Relaxed structures: amorphous Ni67Ta33

A learned potential made each cell by melting and quenching, and DFT then relaxed it at 0 K.

A cell of the glass, with its volume free (Ni65Ta32), relaxed in r2SCAN:
97
Lattice="10.7894 0 0 0 10.7894 0 0 0 10.7894" pbc="T T T"
Ta 7.193 7.544 0.084
Ta 9.283 9.513 0.378
Ta 1.996 1.006 0.594
Ni 0.758 5.219 0.556
Ta 8.819 5.347 0.594
Ni 8.509 1.141 0.68
Ni 5.068 3.512 0.762
Ni 2.506 3.462 1.047
Ta 3.386 5.934 0.983
Ni 10.144 7.329 1.1
Ni 7.527 3.283 1.191
Ni 1.007 9.542 1.178
Ta 10.311 3.046 1.255
Ni 6.188 1.307 1.416
Ta 4.591 10.142 1.39
Ni 3.048 8.334 1.755
Ni 3.937 1.81 1.963
Ta 6.157 5.36 2.063
Ni 5.51 7.82 2.209
Ni 1.305 6.884 2.318
Ta 7.446 10.112 2.255
Ta 10.247 0.413 2.52
Ni 10.169 5.568 2.829
Ni 1.478 1.96 2.949
Ni 4 4.23 2.894
Ta 8.095 7.417 2.917
Ni 2.602 10.653 2.935
Ni 8.242 1.854 2.979
Ta 1.49 4.502 3.039
Ni 10.41 8.685 2.991
Ni 8.257 4.395 3.145
Ni 6.11 3.012 3.299
Ni 5.299 0.495 3.574
Ni 10.271 2.991 3.775
Ta 3.493 6.586 3.901
Ni 1.8 8.597 3.94
Ni 4.202 9.036 3.959
Ta 3.65 2.211 4.367
Ni 6.508 9.193 4.385
Ni 5.899 6.925 4.478
Ni 0.536 10.572 4.516
Ni 8.94 9.498 4.565
Ni 9.553 6.843 4.735
Ni 1.063 6.342 4.865
Ta 7.456 0.604 5.034
Ni 4.992 4.667 5.129
Ni 8.215 3.052 5.205
Ni 2.386 4.286 5.241
Ta 7.561 5.326 5.263
Ni 9.819 1.319 5.395
Ni 5.823 2.362 5.622
Ta 2.725 10.416 5.564
Ni 1.416 2.094 5.669
Ta 10.556 4.395 5.78
Ni 5.038 0.082 5.938
Ta 0.108 8.532 6.032
Ni 2.577 7.726 6.056
Ta 7.832 8.089 6.383
Ta 4.839 8.407 6.375
Ni 3.65 2.937 6.737
Ni 0.604 0.154 6.828
Ni 5.913 6.287 6.907
Ni 9.044 10.35 6.925
Ta 3.393 5.516 7.082
Ni 9.636 6.441 7.059
Ni 7.731 1.872 7.332
Ta 6.036 3.894 7.518
Ni 8.574 4.172 7.512
Ni 1.557 3.731 7.557
Ta 10.23 2.068 7.836
Ni 1.107 6.904 7.843
Ni 2.061 9.297 7.774
Ni 5.096 1.563 7.927
Ta 6.669 10.435 7.85
Ta 2.414 1.122 8.301
Ni 4.289 10.039 8.32
Ni 7.724 6.322 8.568
Ni 3.469 7.603 8.559
Ni 5.979 8.136 8.595
Ni 8.333 8.809 8.824
Ta 10.537 4.948 8.898
Ta 0.06 9.759 8.951
Ni 8.617 0.465 9.183
Ta 3.783 3.377 9.442
Ni 2.306 5.358 9.43
Ta 5.131 5.883 9.45
Ni 9.904 7.209 9.539
Ta 6.655 2.018 9.845
Ni 9.013 3.004 9.841
Ni 1.149 3.081 9.868
Ni 6.917 4.476 10.031
Ni 4.387 0.95 10.221
Ni 2.79 9.764 10.155
Ni 10.636 1.045 10.313
Ta 1.473 7.606 10.372
Ni 6.586 10.116 10.447
Ni 4.586 8.056 10.671

A cell of the glass, with its volume free (Ni69Ta34), relaxed in r2SCAN:
103
Lattice="11.0172 0 0 0 11.0172 0 0 0 11.0172" pbc="T T T"
Ni 1.453 10.439 0.059
Ta 9.899 2.9 0.221
Ta 10.059 6.136 0.296
Ni 7.487 2.019 0.392
Ni 10.157 0.184 0.618
Ni 7.853 4.463 0.573
Ta 9.013 8.82 0.565
Ta 6.079 9.105 0.603
Ni 0.995 1.705 0.989
Ni 0.757 4.376 1.043
Ni 3.724 2.475 1.16
Ni 5.734 5.471 1.205
Ni 5.701 0.673 1.279
Ni 0.25 8.906 1.45
Ni 3.241 0.041 1.551
Ni 1.335 6.744 1.609
Ta 3.271 5.023 1.674
Ni 7.826 6.903 1.712
Ta 3.093 8.551 1.764
Ta 5.868 3.183 2.061
Ni 5.399 7.46 2.206
Ta 8.304 0.498 2.265
Ni 9.573 4.922 2.309
Ni 8.359 2.933 2.39
Ni 2.004 2.944 2.612
Ni 5.081 9.953 2.712
Ta 0.953 11.001 2.796
Ni 7.377 9.112 3.022
Ta 9.97 7.315 3.091
Ta 10.68 2.766 3.198
Ni 7.358 5.005 3.204
Ni 9.757 9.799 3.196
Ni 0.665 5.132 3.487
Ni 6.352 0.905 3.742
Ta 3.843 1.459 3.655
Ni 4.973 5.427 3.664
Ni 1.132 8.458 3.663
Ni 2.983 10.153 3.9
Ni 4.292 8.037 4.114
Ni 3.056 4.094 4.178
Ta 2.525 6.498 4.157
Ta 6.675 7.156 4.421
Ni 10.265 0.787 4.586
Ni 5.434 3.177 4.554
Ni 1.561 2.051 4.803
Ta 7.862 2.63 4.844
Ta 9.38 5.087 4.883
Ni 8.758 8.122 5.139
Ta 5.394 9.968 5.152
Ta 8.264 10.614 5.301
Ni 10.727 9.506 5.366
Ni 6.827 5.038 5.572
Ni 1.314 0.041 5.807
Ni 10.293 2.768 5.873
Ta 1.267 4.313 5.947
Ta 0.08 7.16 5.882
Ta 2.602 8.96 5.992
Ni 3.537 0.456 6.07
Ni 3.506 2.812 6.119
Ni 5.974 1.079 6.219
Ta 4.482 5.044 6.277
Ni 4.815 7.6 6.529
Ni 2.584 6.521 6.613
Ni 6.908 8.852 6.791
Ni 6.087 3.211 7.043
Ni 8.363 1.697 7.11
Ni 8.394 4.116 7.075
Ta 10.422 0.287 7.332
Ta 8.152 6.75 7.306
Ni 9.278 9.092 7.323
Ni 1.561 1.988 7.41
Ni 10.354 5.425 7.445
Ni 0.628 8.923 7.729
Ni 4.651 10.141 7.653
Ni 2.553 4.309 8.119
Ta 4.324 1.858 8.216
Ni 6.342 5.297 8.165
Ta 7.135 10.922 8.217
Ni 1.182 6.576 8.33
Ta 10.431 3.041 8.351
Ni 2.969 8.266 8.367
Ni 4.028 6.191 8.544
Ta 2.225 10.699 8.493
Ta 5.502 8.222 8.878
Ni 9.937 7.387 9.14
Ta 7.376 3.053 9.202
Ni 7.931 8.746 9.268
Ni 9.097 1.139 9.449
Ni 8.908 5.025 9.352
Ni 10.357 9.888 9.548
Ni 0.317 4.906 9.626
Ni 0.52 1.148 9.653
Ni 5.37 10.896 9.931
Ta 4.775 4.501 10.145
Ta 2.038 3.113 10.181
Ta 7.137 6.477 10.35
Ta 1.247 8.11 10.259
Ni 3.176 0.94 10.386
Ni 2.4 5.708 10.431
Ni 3.609 9.41 10.444
Ni 5.329 2.164 10.465
Ni 7.706 10.781 10.783
Ni 4.362 7.117 10.911

A cell of the glass, with its volume free (Ni65Ta32), relaxed in r2SCAN:
97
Lattice="10.7949 0 0 0 10.7949 0 0 0 10.7949" pbc="T T T"
Ta 3.384 0.307 0
Ni 5.905 3.896 0.336
Ni 7.637 2.066 0.42
Ta 6.891 8.483 0.352
Ni 9.599 3.802 0.549
Ni 5.458 6.278 0.463
Ni 2.954 6.787 0.502
Ni 4.501 8.848 0.643
Ni 7.704 5.408 0.679
Ni 5.886 0.08 0.799
Ni 0.511 7.143 0.814
Ni 1.283 4.986 0.971
Ta 9.967 9.738 1.032
Ni 3.704 2.478 1.118
Ni 9.031 7.523 1.324
Ta 1.943 9.023 1.399
Ni 9.859 1.407 1.474
Ni 3.872 4.882 1.68
Ni 5.943 2.115 2.11
Ta 1.592 1.208 2.182
Ni 8.271 3.307 2.439
Ni 7.029 6.969 2.39
Ni 0.054 3.278 2.519
Ta 9.609 5.502 2.595
Ta 4.457 7.35 2.575
Ta 7.825 0.557 2.696
Ta 6.204 4.711 2.749
Ta 4.126 10.581 2.656
Ni 2.32 3.738 2.935
Ni 6.308 9.27 2.906
Ni 0.048 8.084 3.007
Ta 1.746 6.189 3.232
Ni 2.562 8.547 3.737
Ni 9.862 10.289 3.742
Ta 4.38 2.706 3.81
Ta 8.454 8.253 3.936
Ni 1.43 10.487 3.937
Ni 4.085 5.312 4.022
Ni 9.56 1.889 4.074
Ni 5.882 0.556 4.404
Ni 6.959 2.717 4.402
Ni 7.822 5.601 4.427
Ni 1.336 2.196 4.477
Ni 0.4 4.46 4.517
Ni 5.937 7.07 4.569
Ni 4.623 9.278 4.741
Ni 3.394 0.8 4.765
Ni 10.022 6.44 5.076
Ta 0.674 8.411 5.411
Ta 8.898 3.735 5.604
Ni 6.732 9.295 5.596
Ta 2.648 4.115 5.665
Ta 3.545 7.191 5.656
Ta 7.955 0.713 5.913
Ta 5.705 4.7 5.869
Ni 2.613 9.791 5.948
Ta 0.19 0.632 6.004
Ni 9.247 9.41 6.119
Ni 7.98 7.316 6.222
Ni 1.301 6.018 6.388
Ni 0.399 3.107 6.527
Ni 2.525 1.734 6.742
Ta 4.934 0.664 6.872
Ni 5.798 6.925 7.047
Ni 6.803 2.773 7.082
Ni 7.742 5.237 7.239
Ni 10.108 5.149 7.321
Ni 4.457 9.039 7.324
Ni 4.371 3.209 7.495
Ni 9.234 2.168 7.584
Ni 3.566 5.615 7.593
Ni 2.107 7.927 7.631
Ta 10.021 7.522 7.721
Ta 7.162 9.046 8.024
Ni 1.945 3.894 8.163
Ta 2.028 10.411 8.183
Ni 7.374 0.806 8.421
Ni 0.692 1.697 8.438
Ta 9.792 10.504 8.529
Ni 5.751 4.876 8.634
Ni 3.062 1.957 9.116
Ni 10.512 3.863 9.106
Ta 1.527 6.15 9.239
Ni 7.292 6.705 9.189
Ta 4.662 7.322 9.189
Ta 7.941 3.725 9.281
Ni 5.304 10.164 9.311
Ta 5.575 1.979 9.636
Ni 0.545 8.724 9.637
Ni 8.946 8.469 9.799
Ni 2.871 8.808 9.776
Ni 9.606 1.743 9.929
Ta 3.721 4.413 9.989
Ta 9.631 6.02 10.104
Ni 0.847 0.271 10.542
Ni 8.072 10.65 10.573
Ta 1.151 2.808 10.755

A cell of the glass, with its volume free (Ni69Ta34), relaxed in r2SCAN:
103
Lattice="11.0138 0 0 0 11.0138 0 0 0 11.0138" pbc="T T T"
Ni 1.44 5.345 0.071
Ni 0.288 2.306 0.384
Ni 9.587 0.582 0.473
Ni 3.316 10.59 0.48
Ni 5.385 9.279 0.608
Ta 8.579 2.822 0.672
Ta 3.559 7.535 0.999
Ni 0.999 0.106 1.115
Ni 8.346 5.32 1.144
Ni 5.496 5.417 1.157
Ta 7.033 7.494 1.177
Ni 7.803 9.93 1.213
Ta 5.715 0.671 1.425
Ni 10.5 4.366 1.527
Ni 9.744 7.515 1.483
Ta 1.816 3.628 1.724
Ni 1.428 8.834 1.688
Ni 4.261 3.19 1.779
Ni 6.642 3.385 2.115
Ni 0.928 6.43 2.061
Ni 2.849 1.286 2.358
Ta 10.044 9.881 2.394
Ni 8.059 1.117 2.468
Ni 3.295 5.532 2.479
Ta 10.755 1.599 2.727
Ni 6.196 9.363 2.934
Ta 3.829 9.962 2.9
Ni 8.825 3.495 3.088
Ni 7.14 5.666 3.18
Ta 9.679 5.873 3.43
Ni 8.245 8.071 3.409
Ta 5.189 7.132 3.637
Ni 1.474 10.484 3.594
Ni 5.075 4.474 3.727
Ni 10.903 8.029 3.721
Ta 5.445 1.804 3.785
Ni 0.058 3.686 3.836
Ta 2.348 7.663 3.818
Ta 2.817 3.358 4.286
Ni 1.297 5.559 4.296
Ta 7.804 10.619 4.369
Ni 7.105 3.68 4.687
Ni 10.426 10.626 4.672
Ni 3.288 0.841 4.758
Ni 0.877 1.704 4.956
Ni 5.392 10.478 5.001
Ni 3.547 5.72 5.108
Ta 9.32 2.022 5.302
Ni 6.72 8.44 5.324
Ni 3.237 9.385 5.319
Ni 8.031 6.375 5.394
Ni 9.385 4.441 5.496
Ni 10.571 6.431 5.768
Ni 0.832 8.566 5.838
Ni 6.777 1.456 5.891
Ni 5.78 5.839 5.85
Ta 9.275 8.489 5.852
Ta 4.831 3.286 6.145
Ta 0.734 4.018 6.319
Ta 1.539 10.837 6.322
Ni 1.785 6.456 6.556
Ni 9.397 10.845 6.697
Ni 2.438 2.114 6.824
Ni 4.925 8.877 6.801
Ta 7.468 4.136 7.014
Ta 4.39 0.455 7.105
Ni 0.007 1.54 7.415
Ni 3.008 4.442 7.376
Ta 7.077 10.351 7.394
Ta 3.998 6.712 7.535
Ni 8.458 1.814 7.638
Ni 9.082 6.159 7.732
Ta 6.857 7.315 7.739
Ni 2.506 8.891 7.741
Ni 9.907 3.819 7.839
Ni 0.14 9.873 8.072
Ni 6.148 1.891 8.198
Ni 5.372 4.713 8.328
Ta 0.187 7.464 8.268
Ni 8.889 8.712 8.302
Ni 3.913 2.697 8.729
Ni 1.267 5.289 8.711
Ni 2.528 0.395 8.773
Ni 9.251 0.052 8.983
Ta 1.413 2.82 9.128
Ta 4.611 9.239 9.249
Ni 7.762 3.228 9.377
Ni 9.871 2.255 9.563
Ni 2.634 7.117 9.616
Ni 4.71 0.653 9.799
Ni 0.418 0.493 9.857
Ta 7.114 5.449 9.987
Ni 5.124 6.888 10.034
Ni 7.102 8.717 9.972
Ta 10.205 4.853 10.088
Ni 8.987 6.991 10.138
Ta 1.698 9.393 10.134
Ta 7.179 0.357 10.169
Ta 3.658 4.807 10.312
Ta 9.755 9.289 10.558
Ta 5.649 2.912 10.688
Ni 0.435 7.409 10.868
Ni 2.986 2.005 10.978

A cell of the glass, with its volume free (Ni65Ta32), relaxed in r2SCAN:
97
Lattice="10.8006 0 0 0 10.8006 0 0 0 10.8006" pbc="T T T"
Ni 10.637 4.83 0.028
Ni 9.385 7.019 0.076
Ni 7.424 9.378 0.262
Ni 7.002 7.028 0.506
Ni 9.837 9.254 0.811
Ta 6.881 2.517 0.918
Ta 0.803 7.25 0.947
Ni 1.381 9.687 1.039
Ni 4.311 4.209 1.08
Ta 4.883 8.564 1.111
Ta 10.003 2.478 1.237
Ta 8.313 4.911 1.301
Ni 5.932 0.248 1.412
Ni 3.52 10.624 1.551
Ni 1.811 1.694 1.708
Ni 3.234 6.575 1.928
Ta 1.748 4.285 1.969
Ta 8.423 0.089 2.237
Ta 5.738 6.09 2.326
Ni 0.082 0.212 2.437
Ta 4.291 2.126 2.458
Ta 8.731 7.488 2.492
Ni 6.721 8.861 2.608
Ni 10.206 4.76 2.838
Ni 6.174 3.851 2.948
Ta 2.414 8.751 3.086
Ni 10.687 8.752 3.1
Ni 8.532 2.98 3.212
Ni 1.073 6.526 3.213
Ni 6.643 1.52 3.49
Ni 3.802 4.663 3.535
Ni 2.423 0.326 3.726
Ta 0.198 2.233 3.846
Ni 4.679 7.777 3.788
Ta 5.066 10.332 3.811
Ni 7.819 5.487 3.865
Ni 2.587 2.659 4.069
Ni 1.214 4.525 4.53
Ni 7.754 10.276 4.539
Ni 9.975 6.493 4.562
Ni 4.959 2.828 4.756
Ta 6.993 7.806 4.882
Ta 0.133 10.369 4.99
Ta 2.894 6.544 5.082
Ni 7.258 3.425 5.201
Ni 0.896 7.978 5.193
Ni 9.281 8.558 5.276
Ta 9.606 4.299 5.424
Ta 5.488 5.218 5.416
Ni 3.177 9.345 5.452
Ni 3.982 0.918 5.616
Ni 9.294 1.651 5.725
Ni 1.655 1.229 5.881
Ta 6.749 1.202 6.105
Ni 5.73 9.81 6.234
Ta 2.901 3.789 6.276
Ni 7.818 5.765 6.343
Ni 4.863 7.563 6.295
Ni 0.95 5.761 6.593
Ni 0.413 3.039 6.773
Ni 8.605 10.24 6.815
Ni 5.178 3.079 7.141
Ni 9.626 7.006 7.058
Ni 0.078 8.978 7.189
Ni 2.19 7.955 7.282
Ni 7.295 8.065 7.398
Ta 7.445 3.702 7.708
Ni 2.219 10.307 7.707
Ta 10.75 0.511 7.805
Ni 5.874 5.785 7.931
Ta 4.352 0.782 7.99
Ni 9.854 4.667 8.018
Ta 3.484 6.119 7.989
Ni 4.361 9.058 8.029
Ni 2.22 2.035 8.133
Ni 8.493 1.492 8.176
Ni 1.654 4.394 8.492
Ta 6.805 10.329 8.693
Ta 0.497 6.668 8.895
Ta 8.069 6.172 9.05
Ta 9.143 8.91 9.092
Ni 6.303 2.046 9.211
Ta 4.228 3.765 9.324
Ta 10.757 2.724 9.374
Ni 5.938 8.007 9.434
Ni 0.717 9.259 9.54
Ni 8.484 3.465 9.932
Ta 2.93 8.274 9.907
Ta 2.197 0.556 10.15
Ni 4.705 10.297 10.174
Ni 6.381 4.743 10.321
Ni 8.195 0.843 10.487
Ni 2.35 5.612 10.505
Ni 4.615 6.318 10.544
Ni 10.575 0.43 10.595
Ni 2.144 3.119 10.576
Ni 4.351 1.79 10.788

A cell of the glass, with its volume free (Ni69Ta34), relaxed in r2SCAN:
103
Lattice="10.9996 0 0 0 10.9996 0 0 0 10.9996" pbc="T T T"
Ni 9.568 8.335 0.133
Ni 5.48 2.747 0.242
Ni 9.77 10.722 0.257
Ni 3.422 10.58 0.38
Ta 8.218 1.589 0.701
Ni 7.486 3.911 0.818
Ta 0.656 7.015 0.757
Ta 1.105 9.978 0.938
Ni 5.284 9.148 1.044
Ni 7.384 10.29 1.146
Ni 5.564 5.174 1.237
Ni 3.072 8.008 1.329
Ta 10.069 4.261 1.4
Ta 3.039 5.479 1.539
Ni 7.336 7.873 1.483
Ta 5.315 0.735 1.8
Ni 3.792 3.131 2.13
Ni 1.33 3.266 2.066
Ni 9.497 6.827 2.108
Ni 2.52 0.958 2.16
Ta 10.59 1.3 2.396
Ta 9.432 9.338 2.505
Ni 6.03 3.04 2.694
Ta 7.53 5.278 2.905
Ni 0.721 5.581 2.865
Ta 5.302 7.269 2.862
Ni 8.288 0.451 3.031
Ni 8.408 2.904 2.977
Ni 0.884 8.106 2.956
Ta 3.517 9.631 3.201
Ni 6.243 9.634 3.24
Ni 1.101 10.399 3.346
Ni 4.649 4.883 3.622
Ni 2.904 6.925 3.672
Ni 7.769 7.726 3.923
Ni 6.341 1.121 4.128
Ni 1.381 1.803 4.099
Ta 2.347 4.243 4.235
Ni 9.65 5.902 4.217
Ta 3.904 1.747 4.254
Ta 10.486 3.475 4.33
Ni 9.974 8.337 4.69
Ta 10.517 0.173 4.953
Ni 6.358 5.941 4.97
Ni 8.505 1.807 5.123
Ta 7.747 10.12 5.174
Ni 5.012 10.513 5.167
Ni 2.433 0 5.347
Ta 6.062 3.317 5.259
Ni 8.213 4.341 5.289
Ta 0.786 6.595 5.269
Ni 1.16 9.068 5.354
Ni 3.495 8.637 5.619
Ta 5.936 8.091 5.937
Ta 3.879 6.157 5.953
Ta 8.529 6.715 6.337
Ni 10.268 4.693 6.408
Ta 1.855 2.27 6.536
Ni 3.913 3.688 6.466
Ni 6.646 1.169 6.587
Ni 10.376 2.23 6.648
Ni 4.141 1.159 6.727
Ni 1.773 4.928 6.861
Ni 9 0.226 7.005
Ta 10.429 8.877 7.083
Ni 6.51 4.949 7.16
Ni 0.415 0.174 7.271
Ni 1.903 7.597 7.309
Ta 8.176 2.973 7.49
Ni 7.798 9.058 7.504
Ta 2.537 9.952 7.692
Ta 5.534 10.309 7.743
Ni 10.935 6.408 7.826
Ni 4.254 7.855 7.983
Ni 4.445 5.351 8.3
Ni 8.639 5.25 8.41
Ta 5.157 2.661 8.475
Ni 6.6 7.051 8.502
Ta 0.086 3.865 8.594
Ni 2.719 3.578 8.709
Ni 7.516 0.312 8.819
Ni 1.437 1.568 8.87
Ni 9.031 7.542 8.877
Ni 9.735 1.426 8.997
Ni 3.654 0.66 9.117
Ni 9.465 9.946 9.09
Ta 2.23 6.109 9.308
Ni 0.311 8.127 9.442
Ni 0.801 10.462 9.608
Ni 7.25 2.428 9.671
Ni 6.393 4.727 9.663
Ni 4.627 9.438 9.762
Ni 2.556 8.474 9.999
Ta 7.178 9.041 10.048
Ni 9.199 3.611 10.147
Ni 10.396 5.788 10.091
Ni 5.725 0.467 10.383
Ni 3.997 4.493 10.488
Ta 4.91 6.989 10.532
Ta 8.023 6.168 10.847
Ta 0.17 1.868 10.91
Ni 1.395 4.32 10.853
Ta 3.014 2.183 10.981
